Relaxed crystal structures

LiZr3Co3SnBi2 (P3m1), relaxed in r2SCAN+rVV10:
{"group": "P3m1", "cell": {"a": 4.374, "c": 10.737}, "sites": [["Zr", "1a", 0, 0, 0.003], ["Co", "1a", 0, 0, 0.2495], ["Bi", "1a", 0, 0, 0.495], ["Li", "1a", 0, 0, 0.7546], ["Zr", "1c", "2/3", "1/3", 0.3311], ["Co", "1c", "2/3", "1/3", 0.5865], ["Sn", "1c", "2/3", "1/3", 0.8394], ["Zr", "1b", "1/3", "2/3", 0.6641], ["Co", "1b", "1/3", "2/3", 0.9109], ["Bi", "1b", "1/3", "2/3", 0.1645]]}

YBi3Te6 (R-3m), relaxed in r2SCAN+rVV10:
{"group": "R-3m", "cell": {"a": 8.759, "c": 31.696}, "sites": [["Y", "6c", 0, 0, 0.3915], ["Bi", "18h", 0.5016, 0.4984, 0.3999], ["Te", "3a", 0, 0, 0], ["Te", "9e", 0.5, 0, 0], ["Te", "6c", 0, 0, 0.2137], ["Te", "18h", 0.4946, 0.5054, 0.2164]]}

Zr3Co3CuSnBi2 (Imm2), relaxed in r2SCAN+rVV10:
{"group": "Imm2", "cell": {"a": 4.396, "b": 4.34, "c": 18.798}, "sites": [["Zr", "2a", 0, 0, 0], ["Zr", "2a", 0, 0, 0.3336], ["Zr", "2a", 0, 0, 0.6576], ["Sn", "2a", 0, 0, 0.1609], ["Bi", "2a", 0, 0, 0.4969], ["Bi", "2a", 0, 0, 0.8349], ["Co", "2b", 0, 0.5, 0.0796], ["Co", "2b", 0, 0.5, 0.4155], ["Co", "2b", 0, 0.5, 0.7476], ["Cu", "2b", 0, 0.5, 0.2402]]}

Zr3Co3CuSnBi2 (P3m1), relaxed in r2SCAN+rVV10:
{"group": "P3m1", "cell": {"a": 4.369, "c": 10.837}, "sites": [["Zr", "1a", 0, 0, 0.003], ["Co", "1a", 0, 0, 0.2473], ["Bi", "1a", 0, 0, 0.4914], ["Cu", "1a", 0, 0, 0.7605], ["Zr", "1c", "2/3", "1/3", 0.3292], ["Co", "1c", "2/3", "1/3", 0.5807], ["Sn", "1c", "2/3", "1/3", 0.8358], ["Zr", "1b", "1/3", "2/3", 0.6586], ["Co", "1b", "1/3", "2/3", 0.9108], ["Bi", "1b", "1/3", "2/3", 0.1632]]}

BiGeTe3 (Cmc21), relaxed in r2SCAN+rVV10:
{"group": "Cmc2_1", "cell": {"a": 12.71, "b": 7.341, "c": 14.668}, "sites": [["Bi", "8b", 0.333, 0.1651, 0.25], ["Ge", "4a", 0, 0.1659, 0.3312], ["Ge", "4a", 0, 0.1661, 0.1669], ["Te", "4a", 0, 0.5001, 0.3873], ["Te", "8b", 0.1671, 0.9984, 0.3875], ["Te", "4a", 0, 0.8304, 0.1122], ["Te", "8b", 0.1679, 0.3334, 0.1121]]}

Bi2GaAsTe6 (R3), relaxed in r2SCAN+rVV10:
{"group": "R3", "cell": {"a": 7.37, "c": 21.571}, "sites": [["Bi", "3a", 0, 0, 0.335], ["Bi", "3a", 0, 0, 0.6685], ["Ga", "3a", 0, 0, 0.0614], ["As", "3a", 0, 0, 0.947], ["Te", "9b", 0.0002, 0.3407, 0.0915], ["Te", "9b", 1.001, 0.6696, 0.9053]]}

Bi2GaAsTe6 (P3m1), relaxed in r2SCAN+rVV10:
{"group": "P3m1", "cell": {"a": 4.254, "c": 20.808}, "sites": [["Te", "1a", 0, 0, 0], ["Bi", "1b", "1/3", "2/3", 0.0863], ["Te", "1c", "2/3", "1/3", 0.1825], ["Ga", "1c", "2/3", "1/3", 0.305], ["Te", "1a", 0, 0, 0.3604], ["Te", "1b", "1/3", "2/3", 0.5109], ["As", "1c", "2/3", "1/3", 0.5819], ["Te", "1a", 0, 0, 0.6661], ["Bi", "1b", "1/3", "2/3", 0.7685], ["Te", "1c", "2/3", "1/3", 0.8546]]}

Bi2GaAsTe6 (R-3), relaxed in r2SCAN+rVV10:
{"group": "R-3", "cell": {"a": 7.373, "c": 43.014}, "sites": [["Bi", "6c", 0, 0, 0.5842], ["Bi", "6c", 0, 0, 0.9175], ["Ga", "6c", 0, 0, 0.281], ["As", "6c", 0, 0, 0.2236], ["Te", "18f", 0.3414, 0.0002, 0.2958], ["Te", "18f", 0.669, -0.0021, 0.2024]]}
